Relaxed surfaces of CuCo5Se8 (F-43m)

Miller indices refer to the conventional cell with roughly a = 9.9 Å. A slab's termination, or an adsorbate's site, needn't be the most stable one. Unless it was free, the lattice is the bulk crystal's, which may come from another functional.

A (100) slab (20 Co, 4 Cu and 32 Se atoms, net moment 8.6 μB), relaxed in RPBE with the first 26 atoms held:
56
Lattice="7.135 0 0 0 14.27 0 0 0 24.2304" pbc="T T F"
Se 1.593 3.568 10.719
Se 5.542 3.568 10.719
Se 1.593 10.703 10.719
Se 5.542 10.703 10.719
Co 0 1.794 10.847
Co 0 5.341 10.847
Co 0 8.929 10.847
Co 0 12.476 10.847
Se 1.632 0 10.961
Se 5.503 0 10.961
Se 1.632 7.135 10.961
Se 5.503 7.135 10.961
Cu 3.568 3.568 12.115
Cu 3.568 10.703 12.115
Se 0 1.632 13.269
Se 0 5.503 13.269
Se 0 8.767 13.269
Se 0 12.638 13.269
Co 1.794 0 13.384
Co 5.341 0 13.384
Co 1.794 7.135 13.384
Co 5.341 7.135 13.384
Se 3.568 1.593 13.512
Se 3.568 5.542 13.512
Se 3.568 8.728 13.512
Se 3.568 12.677 13.512
Cu 0 0 7.535
Se 3.568 2.002 8.207
Se 3.568 5.192 8.244
Se 3.568 9.078 8.244
Se 3.568 12.268 8.207
Se 0 2.118 8.34
Se 0 12.152 8.34
Se 0 5.193 8.393
Se 0 9.077 8.393
Co 1.824 3.63 8.474
Co 5.311 3.63 8.474
Co 1.824 10.64 8.474
Co 5.311 10.64 8.474
Co 3.568 0 9.513
Co 3.568 7.135 9.566
Co 0 3.576 14.692
Co 0 10.694 14.692
Co 3.568 5.356 15.747
Co 3.568 8.914 15.747
Co 3.568 1.863 15.769
Se 1.999 7.135 15.845
Se 5.136 7.135 15.845
Co 3.568 12.407 15.769
Se 2.066 0 15.877
Se 5.069 0 15.877
Se 1.973 3.584 16.004
Se 5.162 3.584 16.004
Se 1.973 10.686 16.004
Se 5.162 10.686 16.004
Cu 0 0 16.791

A (100) slab with N added as an adsorbate (20 Co, 4 Cu, 1 N and 32 Se atoms, net moment 6.1 μB), relaxed in RPBE with the first 41 atoms held:
57
Lattice="7.135 0 0 0 14.27 0 0 0 24.2304" pbc="T T F"
Cu 0 0 6.285
Se 3.568 2.002 6.957
Se 3.568 5.192 6.994
Se 3.568 9.078 6.994
Se 3.568 12.268 6.957
Se 0 2.118 7.09
Se 0 5.193 7.143
Se 0 9.077 7.143
Se 0 12.152 7.09
Co 1.824 3.63 7.224
Co 5.311 3.63 7.224
Co 1.824 10.64 7.224
Co 5.311 10.64 7.224
Co 3.568 0 8.263
Co 3.568 7.135 8.316
Se 1.593 3.568 9.469
Se 5.542 3.568 9.469
Se 1.593 10.703 9.469
Se 5.542 10.703 9.469
Co 0 1.794 9.597
Co 0 5.341 9.597
Co 0 8.929 9.597
Co 0 12.476 9.597
Se 1.632 0 9.711
Se 5.503 0 9.711
Se 1.632 7.135 9.711
Se 5.503 7.135 9.711
Cu 3.568 3.568 10.865
Cu 3.568 10.703 10.865
Se 0 1.632 12.019
Se 0 5.503 12.019
Se 0 8.767 12.019
Se 0 12.638 12.019
Co 1.794 0 12.134
Co 5.341 0 12.134
Co 1.794 7.135 12.134
Co 5.341 7.135 12.134
Se 3.568 1.593 12.262
Se 3.568 5.542 12.262
Se 3.568 8.728 12.262
Se 3.568 12.677 12.262
Co 7.11 3.584 13.423
Co 6.945 10.573 13.558
N 5.422 10.001 14.287
Co 3.903 8.941 14.436
Co 3.503 1.955 14.501
Co 3.567 5.356 14.493
Se 1.864 0.054 14.609
Se 5.079 0.159 14.615
Se 5.24 7.015 14.604
Se 2.141 7.25 14.629
Se 2.096 10.706 14.615
Co 3.5 12.65 14.558
Se 5.139 3.591 14.716
Se 1.898 3.675 14.753
Cu 0.057 12.8 14.902
Se 5.302 11.462 15.487

A (100) slab with N added as an adsorbate (20 Co, 4 Cu, 1 N and 32 Se atoms, net moment 8.2 μB), relaxed in RPBE with the first 41 atoms held:
57
Lattice="7.135 0 0 0 14.27 0 0 0 24.2304" pbc="T T F"
Cu 0 0 6.189
Se 1.973 3.584 6.976
Se 5.162 3.584 6.976
Se 1.973 10.686 6.976
Se 5.162 10.686 6.976
Se 2.066 0 7.103
Se 5.069 0 7.103
Se 1.999 7.135 7.135
Se 5.136 7.135 7.135
Co 3.568 1.863 7.212
Co 3.568 5.356 7.234
Co 3.568 8.914 7.234
Co 3.568 12.407 7.212
Co 0 3.576 8.288
Co 0 10.694 8.288
Se 3.568 1.593 9.469
Se 3.568 5.542 9.469
Se 3.568 8.728 9.469
Se 3.568 12.677 9.469
Co 1.794 0 9.597
Co 5.341 0 9.597
Co 1.794 7.135 9.597
Co 5.341 7.135 9.597
Se 0 1.632 9.711
Se 0 5.503 9.711
Se 0 8.767 9.711
Se 0 12.638 9.711
Cu 3.568 3.568 10.865
Cu 3.568 10.703 10.865
Se 1.632 0 12.019
Se 5.503 0 12.019
Se 1.632 7.135 12.019
Se 5.503 7.135 12.019
Co 0 1.794 12.134
Co 0 5.341 12.134
Co 0 8.929 12.134
Co 0 12.476 12.134
Se 1.593 3.568 12.262
Se 5.542 3.568 12.262
Se 1.593 10.703 12.262
Se 5.542 10.703 12.262
Co 3.571 7.211 13.381
Co 3.526 14.112 13.504
Co 5.298 3.747 14.54
Co 1.682 3.866 14.523
Co 1.853 10.61 14.494
Co 5.422 10.626 14.505
Se 7.125 2.14 14.626
Se 7.019 5.353 14.573
Se 0.065 9.048 14.6
Se 0.129 12.28 14.63
Se 3.529 5.349 14.745
Se 3.65 9.094 14.754
Se 3.654 12.103 14.82
Cu 1.317 0.081 14.991
N 3.113 0.755 14.974
Se 3.413 2.521 15.338

A (100) slab (20 Co, 4 Cu and 32 Se atoms, net moment 8.5 μB), relaxed in RPBE with the first 41 atoms held:
56
Lattice="7.135 0 0 0 14.27 0 0 0 24.2304" pbc="T T F"
Cu 0 0 6.285
Se 3.568 2.002 6.957
Se 3.568 5.192 6.994
Se 3.568 9.078 6.994
Se 3.568 12.268 6.957
Se 0 2.118 7.09
Se 0 5.193 7.143
Se 0 9.077 7.143
Se 0 12.152 7.09
Co 1.824 3.63 7.224
Co 5.311 3.63 7.224
Co 1.824 10.64 7.224
Co 5.311 10.64 7.224
Co 3.568 0 8.263
Co 3.568 7.135 8.316
Se 1.593 3.568 9.469
Se 5.542 3.568 9.469
Se 1.593 10.703 9.469
Se 5.542 10.703 9.469
Co 0 1.794 9.597
Co 0 5.341 9.597
Co 0 8.929 9.597
Co 0 12.476 9.597
Se 1.632 0 9.711
Se 5.503 0 9.711
Se 1.632 7.135 9.711
Se 5.503 7.135 9.711
Cu 3.568 3.568 10.865
Cu 3.568 10.703 10.865
Se 0 1.632 12.019
Se 0 5.503 12.019
Se 0 8.767 12.019
Se 0 12.638 12.019
Co 1.794 0 12.134
Co 5.341 0 12.134
Co 1.794 7.135 12.134
Co 5.341 7.135 12.134
Se 3.568 1.593 12.262
Se 3.568 5.542 12.262
Se 3.568 8.728 12.262
Se 3.568 12.677 12.262
Co 7.134 3.571 13.443
Co 7.13 10.699 13.433
Co 3.568 1.833 14.513
Co 3.567 5.356 14.499
Co 3.564 8.919 14.5
Co 3.565 12.442 14.497
Se 2.004 7.142 14.594
Se 5.127 7.144 14.593
Se 1.98 14.209 14.618
Se 5.157 14.205 14.622
Se 1.983 3.57 14.734
Se 5.152 3.57 14.734
Se 1.925 10.747 14.808
Se 5.2 10.743 14.808
Cu 0.005 12.761 14.949

A (100) slab (20 Co, 4 Cu and 32 Se atoms, net moment 8.6 μB), relaxed in RPBE with the first 41 atoms held:
56
Lattice="7.135 0 0 0 14.27 0 0 0 24.2304" pbc="T T F"
Cu 0 0 6.189
Se 1.973 3.584 6.976
Se 5.162 3.584 6.976
Se 1.973 10.686 6.976
Se 5.162 10.686 6.976
Se 2.066 0 7.103
Se 5.069 0 7.103
Se 1.999 7.135 7.135
Se 5.136 7.135 7.135
Co 3.568 1.863 7.212
Co 3.568 5.356 7.234
Co 3.568 8.914 7.234
Co 3.568 12.407 7.212
Co 0 3.576 8.288
Co 0 10.694 8.288
Se 3.568 1.593 9.469
Se 3.568 5.542 9.469
Se 3.568 8.728 9.469
Se 3.568 12.677 9.469
Co 1.794 0 9.597
Co 5.341 0 9.597
Co 1.794 7.135 9.597
Co 5.341 7.135 9.597
Se 0 1.632 9.711
Se 0 5.503 9.711
Se 0 8.767 9.711
Se 0 12.638 9.711
Cu 3.568 3.568 10.865
Cu 3.568 10.703 10.865
Se 1.632 0 12.019
Se 5.503 0 12.019
Se 1.632 7.135 12.019
Se 5.503 7.135 12.019
Co 0 1.794 12.134
Co 0 5.341 12.134
Co 0 8.929 12.134
Co 0 12.476 12.134
Se 1.593 3.568 12.262
Se 5.542 3.568 12.262
Se 1.593 10.703 12.262
Se 5.542 10.703 12.262
Co 3.574 7.133 13.446
Co 3.56 14.268 13.435
Co 1.802 3.607 14.498
Co 5.325 3.567 14.508
Co 1.805 10.658 14.498
Co 5.329 10.7 14.508
Se 0.062 1.986 14.622
Se 7.125 5.131 14.585
Se 7.128 9.133 14.587
Se 0.069 12.283 14.623
Se 3.589 9.114 14.747
Se 3.496 1.921 14.83
Se 3.585 5.153 14.751
Se 3.505 12.335 14.819
Cu 1.501 0.002 14.978

A (310) slab with H added as an adsorbate (30 Co, 6 Cu, 1 H and 48 Se atoms, net moment 3.5 μB), relaxed in RPBE with the first 45 atoms held:
85
Lattice="10.0904 0 0 0 15.9544 0 0 0 23.8835" pbc="T T F"
Se 1.725 2.705 5.573
Se 1.265 10.06 5.686
Se 3.218 4.484 6.255
Se 8.97 12.299 6.492
Se 8.722 3.991 6.819
Co 1.326 12.169 6.823
Se 3.694 12.166 6.806
Co 0.902 4.429 6.986
Cu 1.912 0.937 7.125
Se 6.38 6.516 7.352
Co 9.812 10.366 7.356
Co 1.744 8.775 7.524
Se 1.49 14.438 7.542
Se 6.218 14.45 7.541
Co 8.78 6.148 7.682
Se 1.007 6.604 7.732
Co 3.868 14.273 7.836
Se 8.497 8.554 8.034
Cu 4.87 4.748 8.115
Co 7.61 12.728 8.287
Se 3.958 0.601 8.375
Co 6.331 0.688 8.444
Se 8.671 0.916 8.437
Co 6.223 8.592 8.487
Se 3.866 8.908 8.453
Se 1.332 11.377 9.048
Se 6.344 2.996 9.084
Co 8.734 3.218 9.122
Se 1.057 3.345 9.148
Se 6.173 10.97 9.139
Co 3.747 11.223 9.087
Cu 10.034 9.466 9.71
Co 2.445 1.64 9.785
Se 3.629 13.443 9.919
Co 1.27 13.664 9.883
Se 8.823 5.477 9.95
Co 1.151 5.618 9.963
Se 3.566 5.647 10.032
Se 8.923 13.648 10.027
Se 6.435 0.138 10.645
Co 8.805 0.038 10.673
Se 1.39 7.839 10.739
Co 3.76 7.939 10.71
Se 6.162 7.997 10.733
Se 1.117 15.935 10.651
Co 6.191 2.347 11.428
Se 8.636 2.344 11.399
Se 3.879 10.281 11.36
Se 3.772 2.476 11.476
Co 6.316 10.274 11.508
Se 8.669 10.477 11.46
Co 7.52 6.349 11.569
Cu 5.011 14.439 11.625
Se 6.097 4.664 12.201
Se 1.106 12.886 12.222
Co 3.686 4.758 12.28
Se 1.327 4.985 12.27
Se 6.365 12.554 12.305
Co 8.772 12.689 12.285
Co 1.14 15.236 12.844
Co 1.261 7.299 12.935
Se 8.864 15 12.926
Se 3.598 7.073 12.957
Se 8.976 7.402 13.038
Co 2.567 11.193 13.101
Cu 10.089 3.195 13.186
Se 3.428 15.305 13.237
Co 7.396 3.211 13.565
Co 8.881 9.682 13.561
Se 5.986 1.406 13.701
Co 3.654 1.66 13.678
Co 6.68 15.147 13.743
Se 1.148 9.483 13.838
Se 6.524 9.582 13.858
Se 1.35 1.315 13.987
Cu 7.626 5.771 14.011
Co 4.684 13.516 13.973
Co 6.369 11.82 14.519
Se 3.722 3.869 14.566
Se 8.724 11.781 14.586
H 2.283 4.064 14.924
Se 3.937 11.578 14.892
Se 9.004 2.837 15.294
Se 6.207 13.931 15.635
Se 7.118 4.313 15.718

A (310) slab with Cl added as an adsorbate (1 Cl, 30 Co, 6 Cu and 48 Se atoms, net moment 3.5 μB), relaxed in RPBE with the first 45 atoms held:
85
Lattice="10.0904 0 0 0 15.9544 0 0 0 23.8835" pbc="T T F"
Se 1.725 2.705 5.573
Se 1.265 10.06 5.686
Se 3.218 4.484 6.255
Se 8.97 12.299 6.492
Se 8.722 3.991 6.819
Co 1.326 12.169 6.823
Se 3.694 12.166 6.806
Co 0.902 4.429 6.986
Cu 1.912 0.937 7.125
Se 6.38 6.516 7.352
Co 9.812 10.366 7.356
Co 1.744 8.775 7.524
Se 1.49 14.438 7.542
Se 6.218 14.45 7.541
Co 8.78 6.148 7.682
Se 1.007 6.604 7.732
Co 3.868 14.273 7.836
Se 8.497 8.554 8.034
Cu 4.87 4.748 8.115
Co 7.61 12.728 8.287
Se 3.958 0.601 8.375
Co 6.331 0.688 8.444
Se 8.671 0.916 8.437
Co 6.223 8.592 8.487
Se 3.866 8.908 8.453
Se 1.332 11.377 9.048
Se 6.344 2.996 9.084
Co 8.734 3.218 9.122
Se 1.057 3.345 9.148
Se 6.173 10.97 9.139
Co 3.747 11.223 9.087
Cu 10.034 9.466 9.71
Co 2.445 1.64 9.785
Se 3.629 13.443 9.919
Co 1.27 13.664 9.883
Se 8.823 5.477 9.95
Co 1.151 5.618 9.963
Se 3.566 5.647 10.032
Se 8.923 13.648 10.027
Se 6.435 0.138 10.645
Co 8.805 0.038 10.673
Se 1.39 7.839 10.739
Co 3.76 7.939 10.71
Se 6.162 7.997 10.733
Se 1.117 15.935 10.651
Se 8.622 2.321 11.326
Co 6.218 2.355 11.417
Se 3.889 10.289 11.358
Se 3.801 2.486 11.456
Co 6.327 10.298 11.481
Se 8.689 10.474 11.471
Co 7.491 6.34 11.636
Cu 5.013 14.426 11.579
Se 1.141 12.919 12.229
Se 6.107 4.624 12.288
Co 3.692 4.751 12.288
Se 1.306 5.006 12.266
Se 6.401 12.556 12.315
Co 8.8 12.699 12.305
Cu 0.238 2.945 12.856
Se 3.622 7.061 12.949
Co 1.215 15.257 12.872
Co 1.257 7.328 12.952
Se 8.912 15.036 12.951
Co 2.612 11.218 13.117
Se 8.938 7.295 13.186
Se 3.526 15.355 13.246
Co 8.967 9.644 13.552
Se 6.126 1.587 13.734
Co 3.745 1.763 13.739
Se 6.582 9.576 13.802
Se 1.214 9.492 13.874
Co 4.75 13.51 13.93
Se 1.382 1.32 14.09
Cu 6.649 7.106 14.169
Se 3.353 3.903 14.546
Co 5.638 3.732 14.553
Co 6.439 11.831 14.551
Se 8.785 11.765 14.576
Co 7.5 15.832 14.736
Se 3.998 11.609 14.904
Se 6.272 13.999 15.554
Se 7.472 3.952 15.924
Se 5.913 5.725 15.936
Cl 8.604 0.759 16.372

A (310) slab (30 Co, 6 Cu and 48 Se atoms, net moment 2 μB), relaxed in RPBE with the first 45 atoms held:
84
Lattice="10.0904 0 0 0 15.9544 0 0 0 23.8835" pbc="T T F"
Se 1.725 2.705 5.573
Se 1.265 10.06 5.686
Se 3.218 4.484 6.255
Se 8.97 12.299 6.492
Se 8.722 3.991 6.819
Co 1.326 12.169 6.823
Se 3.694 12.166 6.806
Co 0.902 4.429 6.986
Cu 1.912 0.937 7.125
Se 6.38 6.516 7.352
Co 9.812 10.366 7.356
Co 1.744 8.775 7.524
Se 1.49 14.438 7.542
Se 6.218 14.45 7.541
Co 8.78 6.148 7.682
Se 1.007 6.604 7.732
Co 3.868 14.273 7.836
Se 8.497 8.554 8.034
Cu 4.87 4.748 8.115
Co 7.61 12.728 8.287
Se 3.958 0.601 8.375
Co 6.331 0.688 8.444
Se 8.671 0.916 8.437
Co 6.223 8.592 8.487
Se 3.866 8.908 8.453
Se 1.332 11.377 9.048
Se 6.344 2.996 9.084
Co 8.734 3.218 9.122
Se 1.057 3.345 9.148
Se 6.173 10.97 9.139
Co 3.747 11.223 9.087
Cu 10.034 9.466 9.71
Co 2.445 1.64 9.785
Se 3.629 13.443 9.919
Co 1.27 13.664 9.883
Se 8.823 5.477 9.95
Co 1.151 5.618 9.963
Se 3.566 5.647 10.032
Se 8.923 13.648 10.027
Se 6.435 0.138 10.645
Co 8.805 0.038 10.673
Se 1.39 7.839 10.739
Co 3.76 7.939 10.71
Se 6.162 7.997 10.733
Se 1.117 15.935 10.651
Se 8.613 2.321 11.33
Co 6.203 2.364 11.419
Se 3.9 10.278 11.353
Se 3.781 2.491 11.462
Co 6.331 10.28 11.495
Se 8.708 10.428 11.496
Co 7.481 6.315 11.64
Cu 5.012 14.455 11.653
Se 1.141 12.919 12.232
Se 6.065 4.617 12.281
Co 3.66 4.758 12.299
Se 1.271 5.034 12.27
Se 6.413 12.543 12.306
Co 8.808 12.675 12.277
Cu 0.234 2.951 12.862
Se 8.918 14.999 12.929
Co 1.206 15.258 12.892
Se 3.598 7.078 12.967
Co 1.126 7.398 12.991
Co 2.623 11.218 13.107
Se 8.888 7.124 13.282
Se 3.493 15.345 13.341
Co 9.064 9.453 13.558
Se 6.076 1.569 13.72
Co 3.699 1.776 13.757
Se 6.644 9.508 13.814
Co 6.818 15.307 13.918
Se 1.275 9.521 13.973
Co 4.863 13.574 14.007
Se 1.32 1.319 14.144
Cu 5.66 7.373 14.327
Co 5.596 3.748 14.538
Se 8.807 11.649 14.519
Co 6.453 11.753 14.51
Se 3.309 3.906 14.551
Se 4.035 11.636 14.875
Se 7.537 4.225 15.716
Se 6.407 13.871 15.666
Se 5.71 5.688 15.999

A (310) slab with Cl added as an adsorbate (1 Cl, 30 Co, 6 Cu and 48 Se atoms, net moment 2 μB), relaxed in RPBE with the first 45 atoms held:
85
Lattice="10.0904 0 0 0 15.9544 0 0 0 23.8835" pbc="T T F"
Se 1.725 2.705 5.573
Se 1.265 10.06 5.686
Se 3.218 4.484 6.255
Se 8.97 12.299 6.492
Se 8.722 3.991 6.819
Co 1.326 12.169 6.823
Se 3.694 12.166 6.806
Co 0.902 4.429 6.986
Cu 1.912 0.937 7.125
Se 6.38 6.516 7.352
Co 9.812 10.366 7.356
Co 1.744 8.775 7.524
Se 1.49 14.438 7.542
Se 6.218 14.45 7.541
Co 8.78 6.148 7.682
Se 1.007 6.604 7.732
Co 3.868 14.273 7.836
Se 8.497 8.554 8.034
Cu 4.87 4.748 8.115
Co 7.61 12.728 8.287
Se 3.958 0.601 8.375
Co 6.331 0.688 8.444
Se 8.671 0.916 8.437
Co 6.223 8.592 8.487
Se 3.866 8.908 8.453
Se 1.332 11.377 9.048
Se 6.344 2.996 9.084
Co 8.734 3.218 9.122
Se 1.057 3.345 9.148
Se 6.173 10.97 9.139
Co 3.747 11.223 9.087
Cu 10.034 9.466 9.71
Co 2.445 1.64 9.785
Se 3.629 13.443 9.919
Co 1.27 13.664 9.883
Se 8.823 5.477 9.95
Co 1.151 5.618 9.963
Se 3.566 5.647 10.032
Se 8.923 13.648 10.027
Se 6.435 0.138 10.645
Co 8.805 0.038 10.673
Se 1.39 7.839 10.739
Co 3.76 7.939 10.71
Se 6.162 7.997 10.733
Se 1.117 15.935 10.651
Se 8.634 2.323 11.348
Co 6.212 2.363 11.414
Se 3.882 10.28 11.361
Se 3.792 2.48 11.458
Co 6.322 10.304 11.521
Se 8.677 10.462 11.479
Co 7.495 6.329 11.569
Cu 5.001 14.434 11.573
Se 6.076 4.667 12.073
Se 1.123 12.905 12.243
Co 3.709 4.769 12.255
Se 1.325 4.965 12.271
Se 6.408 12.585 12.313
Co 8.782 12.693 12.296
Se 3.564 7.069 12.946
Co 1.211 7.26 12.927
Co 1.199 15.264 12.86
Se 8.905 15.023 12.962
Se 8.906 7.275 13.103
Co 2.535 11.149 13.083
Se 3.509 15.358 13.237
Cu 9.961 3.171 13.256
Co 8.878 9.603 13.557
Se 6.097 1.562 13.728
Co 3.731 1.72 13.662
Se 1.134 9.436 13.85
Se 1.397 1.393 13.925
Cu 7.566 5.239 13.94
Se 6.52 9.588 13.86
Co 4.888 13.669 13.986
Se 3.708 3.887 14.514
Co 6.393 11.816 14.506
Se 8.732 11.731 14.562
Co 7.373 15.743 14.675
Se 3.951 11.744 14.782
Co 7.426 2.811 15.245
Se 9.268 4.221 15.284
Se 5.887 4.444 15.639
Se 6.358 13.91 15.705
Cl 8.233 0.997 16.402

A (310) slab (30 Co, 6 Cu and 48 Se atoms, net moment 2.3 μB), relaxed in RPBE with the first 45 atoms held:
84
Lattice="10.0904 0 0 0 15.9544 0 0 0 23.8835" pbc="T T F"
Se 1.725 2.705 5.573
Se 1.265 10.06 5.686
Se 3.218 4.484 6.255
Se 8.97 12.299 6.492
Se 8.722 3.991 6.819
Co 1.326 12.169 6.823
Se 3.694 12.166 6.806
Co 0.902 4.429 6.986
Cu 1.912 0.937 7.125
Se 6.38 6.516 7.352
Co 9.812 10.366 7.356
Co 1.744 8.775 7.524
Se 1.49 14.438 7.542
Se 6.218 14.45 7.541
Co 8.78 6.148 7.682
Se 1.007 6.604 7.732
Co 3.868 14.273 7.836
Se 8.497 8.554 8.034
Cu 4.87 4.748 8.115
Co 7.61 12.728 8.287
Se 3.958 0.601 8.375
Co 6.331 0.688 8.444
Se 8.671 0.916 8.437
Co 6.223 8.592 8.487
Se 3.866 8.908 8.453
Se 1.332 11.377 9.048
Se 6.344 2.996 9.084
Co 8.734 3.218 9.122
Se 1.057 3.345 9.148
Se 6.173 10.97 9.139
Co 3.747 11.223 9.087
Cu 10.034 9.466 9.71
Co 2.445 1.64 9.785
Se 3.629 13.443 9.919
Co 1.27 13.664 9.883
Se 8.823 5.477 9.95
Co 1.151 5.618 9.963
Se 3.566 5.647 10.032
Se 8.923 13.648 10.027
Se 6.435 0.138 10.645
Co 8.805 0.038 10.673
Se 1.39 7.839 10.739
Co 3.76 7.939 10.71
Se 6.162 7.997 10.733
Se 1.117 15.935 10.651
Se 8.619 2.321 11.354
Co 6.203 2.376 11.42
Se 3.877 10.277 11.359
Se 3.787 2.473 11.469
Co 6.317 10.282 11.518
Se 8.671 10.451 11.488
Co 7.493 6.341 11.556
Cu 5.012 14.451 11.627
Se 6.087 4.671 12.094
Se 1.103 12.901 12.234
Co 3.704 4.765 12.256
Se 1.311 4.956 12.273
Se 6.373 12.555 12.299
Co 8.766 12.688 12.285
Se 3.574 7.063 12.946
Co 1.228 7.256 12.92
Se 8.884 15.007 12.925
Co 1.166 15.264 12.857
Se 8.928 7.286 13.081
Co 2.535 11.158 13.094
Cu 9.852 3.183 13.308
Se 3.45 15.338 13.251
Co 8.862 9.607 13.577
Co 3.681 1.7 13.67
Se 6.059 1.524 13.766
Se 1.123 9.436 13.838
Co 6.725 15.218 13.777
Se 1.346 1.393 13.929
Cu 7.705 5.309 13.904
Se 6.509 9.568 13.864
Co 4.724 13.562 13.989
Se 3.637 3.862 14.524
Co 6.351 11.806 14.502
Se 8.705 11.739 14.562
Co 7.397 3.038 14.932
Se 3.918 11.625 14.863
Se 9.282 4.19 15.402
Se 5.794 4.414 15.635
Se 6.271 13.928 15.629

A (100) slab with C added as an adsorbate (1 C, 20 Co, 4 Cu and 32 Se atoms, net moment 5.7 μB), relaxed in RPBE with the first 41 atoms held:
57
Lattice="7.135 0 0 0 14.27 0 0 0 24.2304" pbc="T T F"
Cu 0 0 6.285
Se 3.568 2.002 6.957
Se 3.568 5.192 6.994
Se 3.568 9.078 6.994
Se 3.568 12.268 6.957
Se 0 2.118 7.09
Se 0 5.193 7.143
Se 0 9.077 7.143
Se 0 12.152 7.09
Co 1.824 3.63 7.224
Co 5.311 3.63 7.224
Co 1.824 10.64 7.224
Co 5.311 10.64 7.224
Co 3.568 0 8.263
Co 3.568 7.135 8.316
Se 1.593 3.568 9.469
Se 5.542 3.568 9.469
Se 1.593 10.703 9.469
Se 5.542 10.703 9.469
Co 0 1.794 9.597
Co 0 5.341 9.597
Co 0 8.929 9.597
Co 0 12.476 9.597
Se 1.632 0 9.711
Se 5.503 0 9.711
Se 1.632 7.135 9.711
Se 5.503 7.135 9.711
Cu 3.568 3.568 10.865
Cu 3.568 10.703 10.865
Se 0 1.632 12.019
Se 0 5.503 12.019
Se 0 8.767 12.019
Se 0 12.638 12.019
Co 1.794 0 12.134
Co 5.341 0 12.134
Co 1.794 7.135 12.134
Co 5.341 7.135 12.134
Se 3.568 1.593 12.262
Se 3.568 5.542 12.262
Se 3.568 8.728 12.262
Se 3.568 12.677 12.262
Co 0.086 3.568 13.425
Co 0.142 10.791 13.546
C 1.645 11.485 14.428
Co 3.681 1.845 14.511
Co 3.683 5.275 14.484
Co 3.527 8.739 14.529
Co 3.258 12.469 14.457
Se 1.956 0.171 14.614
Se 2.001 6.916 14.575
Se 5.195 7.093 14.593
Se 2.067 3.54 14.728
Se 5.292 3.528 14.735
Se 4.868 10.687 14.685
Se 5.13 14.108 14.662
Cu 0.143 12.871 14.847
Se 1.517 9.834 15.353

A (100) slab with C added as an adsorbate (1 C, 20 Co, 4 Cu and 32 Se atoms, net moment 6.7 μB), relaxed in RPBE with the first 41 atoms held:
57
Lattice="7.135 0 0 0 14.27 0 0 0 24.2304" pbc="T T F"
Cu 0 0 6.189
Se 1.973 3.584 6.976
Se 5.162 3.584 6.976
Se 1.973 10.686 6.976
Se 5.162 10.686 6.976
Se 2.066 0 7.103
Se 5.069 0 7.103
Se 1.999 7.135 7.135
Se 5.136 7.135 7.135
Co 3.568 1.863 7.212
Co 3.568 5.356 7.234
Co 3.568 8.914 7.234
Co 3.568 12.407 7.212
Co 0 3.576 8.288
Co 0 10.694 8.288
Se 3.568 1.593 9.469
Se 3.568 5.542 9.469
Se 3.568 8.728 9.469
Se 3.568 12.677 9.469
Co 1.794 0 9.597
Co 5.341 0 9.597
Co 1.794 7.135 9.597
Co 5.341 7.135 9.597
Se 0 1.632 9.711
Se 0 5.503 9.711
Se 0 8.767 9.711
Se 0 12.638 9.711
Cu 3.568 3.568 10.865
Cu 3.568 10.703 10.865
Se 1.632 0 12.019
Se 5.503 0 12.019
Se 1.632 7.135 12.019
Se 5.503 7.135 12.019
Co 0 1.794 12.134
Co 0 5.341 12.134
Co 0 8.929 12.134
Co 0 12.476 12.134
Se 1.593 3.568 12.262
Se 5.542 3.568 12.262
Se 1.593 10.703 12.262
Se 5.542 10.703 12.262
Co 3.577 7.199 13.396
Co 3.527 13.979 13.444
Se 0.011 5.277 14.542
Co 1.877 10.627 14.499
Co 5.456 10.63 14.51
C 3.178 0.864 14.63
Se 0.066 2.115 14.646
Co 5.384 3.745 14.56
Co 1.786 3.779 14.56
Se 0.103 9.048 14.595
Se 0.142 12.252 14.645
Se 3.605 5.309 14.747
Cu 1.398 0.068 14.784
Se 3.672 9.098 14.762
Se 3.713 12.134 14.931
Se 3.575 2.417 15.536

A (100) slab with H added as an adsorbate (20 Co, 4 Cu, 1 H and 32 Se atoms, net moment 5.1 μB), relaxed in RPBE with the first 41 atoms held:
57
Lattice="7.135 0 0 0 14.27 0 0 0 24.2304" pbc="T T F"
Cu 0 0 6.189
Se 1.973 3.584 6.976
Se 5.162 3.584 6.976
Se 1.973 10.686 6.976
Se 5.162 10.686 6.976
Se 2.066 0 7.103
Se 5.069 0 7.103
Se 1.999 7.135 7.135
Se 5.136 7.135 7.135
Co 3.568 1.863 7.212
Co 3.568 5.356 7.234
Co 3.568 8.914 7.234
Co 3.568 12.407 7.212
Co 0 3.576 8.288
Co 0 10.694 8.288
Se 3.568 1.593 9.469
Se 3.568 5.542 9.469
Se 3.568 8.728 9.469
Se 3.568 12.677 9.469
Co 1.794 0 9.597
Co 5.341 0 9.597
Co 1.794 7.135 9.597
Co 5.341 7.135 9.597
Se 0 1.632 9.711
Se 0 5.503 9.711
Se 0 8.767 9.711
Se 0 12.638 9.711
Cu 3.568 3.568 10.865
Cu 3.568 10.703 10.865
Se 1.632 0 12.019
Se 5.503 0 12.019
Se 1.632 7.135 12.019
Se 5.503 7.135 12.019
Co 0 1.794 12.134
Co 0 5.341 12.134
Co 0 8.929 12.134
Co 0 12.476 12.134
Se 1.593 3.568 12.262
Se 5.542 3.568 12.262
Se 1.593 10.703 12.262
Se 5.542 10.703 12.262
Co 3.567 7.135 13.403
Co 3.405 14.268 13.569
Cu 0.42 0.005 14.156
Co 1.832 3.632 14.51
Co 5.357 3.619 14.482
Co 1.834 10.636 14.511
Co 5.358 10.648 14.483
H 2.2 14.263 14.532
Se 3.606 2.056 14.646
Se 0.03 5.216 14.58
Se 0.032 9.053 14.578
Se 3.602 5.192 14.698
Se 3.603 9.075 14.703
Se 3.607 12.211 14.651
Se 0.04 2.18 14.976
Se 0.042 12.091 14.96
